Relaxed point defects in Sc6SiSe5 (C2/m)

Each is one defect in a periodic cell, named by the atoms that it adds and removes. Nearby atoms may have rearranged, and its site needn't be the most stable one. Unless it was free, the lattice is the bulk crystal's, which may come from another functional.

One Sc vacancy (Sc23Se20Si4), relaxed in r2SCAN:
47
Lattice="-5.5777 -5.8057 6.3259 -5.5777 5.8057 6.3259 8.9165 0 -25.31" pbc="T T T"
Sc 5.654 -1.834 -20.516
Sc 5.654 1.834 -20.516
Se 3.352 -1.935 -18.985
Se 3.352 1.935 -18.985
Sc 4.556 0 -17.464
Se 2.209 -3.802 -15.834
Se 2.232 0 -15.812
Se 2.209 3.802 -15.834
Sc 3.399 -1.889 -14.167
Sc -0.123 0 -14.156
Sc 3.399 1.889 -14.167
Se 1.1 -1.936 -12.654
Si 4.446 0 -12.664
Se 1.1 1.936 -12.654
Si -2.238 0 -12.64
Sc -1.191 -1.831 -11.097
Sc 2.333 0 -11.142
Sc -1.191 1.831 -11.097
Se 0.003 -3.837 -9.497
Se 0.044 0 -9.521
Se 0.003 3.837 -9.497
Sc 1.137 -1.819 -7.838
Sc 1.137 1.819 -7.838
Si -4.426 0 -6.359
Se -1.121 -1.934 -6.325
Si 2.228 0 -6.325
Se -1.121 1.934 -6.325
Sc 0.089 0 -4.854
Sc -3.396 -1.839 -4.831
Sc -3.396 1.839 -4.831
Se -2.235 -3.823 -3.157
Se -2.239 0 -3.164
Se -2.235 3.823 -3.157
Sc -1.063 -1.824 -1.508
Sc -4.588 0 -1.513
Sc -1.063 1.824 -1.508
Se -3.349 -1.928 0
Se -3.349 1.928 0
Sc -5.641 -1.843 1.508
Sc -5.641 1.843 1.508
Sc -2.097 0 1.566
Se -4.472 -3.838 3.165
Se -4.467 0 3.168
Se -4.472 3.838 3.165
Sc -6.816 0 4.821
Sc -7.867 -1.839 7.845
Sc -7.867 1.839 7.845

One Se vacancy (Sc24Se19Si4), relaxed in r2SCAN:
47
Lattice="-5.5777 -5.8057 6.3259 -5.5777 5.8057 6.3259 8.9165 0 -25.31" pbc="T T T"
Sc 5.628 -1.815 -20.5
Sc 5.61 1.857 -20.511
Si 3.329 -5.787 -18.953
Se 3.341 -1.935 -18.97
Se 3.361 1.933 -18.989
Sc 4.59 -0.006 -17.482
Se 2.224 -0.036 -15.82
Se 2.224 3.814 -15.82
Sc 3.388 -1.856 -14.171
Sc -0.141 -0.006 -14.159
Sc 3.368 1.834 -14.174
Si 1.119 -5.787 -12.688
Se 1.107 -1.935 -12.671
Si 4.44 -0.013 -12.671
Se 1.088 1.933 -12.652
Sc -1.179 -1.815 -11.141
Sc 2.32 -0.007 -11.146
Sc -1.162 1.857 -11.129
Se -0.008 -3.827 -9.494
Se -0.001 0.012 -9.481
Se -0.022 3.818 -9.48
Sc -2.335 -0.009 -7.88
Sc 1.18 -1.834 -7.842
Sc 1.184 1.827 -7.819
Se -1.137 -1.925 -6.341
Se -1.118 1.926 -6.347
Sc -3.439 -1.813 -4.818
Sc 0.107 -0.004 -4.82
Sc -3.407 1.834 -4.837
Se -2.234 -3.822 -3.165
Se -2.234 0.007 -3.165
Se -2.234 3.824 -3.165
Sc -1.029 -1.813 -1.513
Sc -4.575 -0.004 -1.511
Sc -1.061 1.834 -1.493
Se -3.331 -1.925 0.011
Se -3.35 1.926 0.016
Sc -5.648 -1.834 1.511
Sc -2.133 -0.009 1.549
Sc -5.652 1.827 1.488
Se -4.446 3.818 3.149
Se -4.46 -3.827 3.163
Se -4.467 0.012 3.151
Sc -6.788 -0.007 4.815
Si -8.908 -0.013 6.34
Sc -7.856 -1.856 7.84
Sc -7.836 1.834 7.844
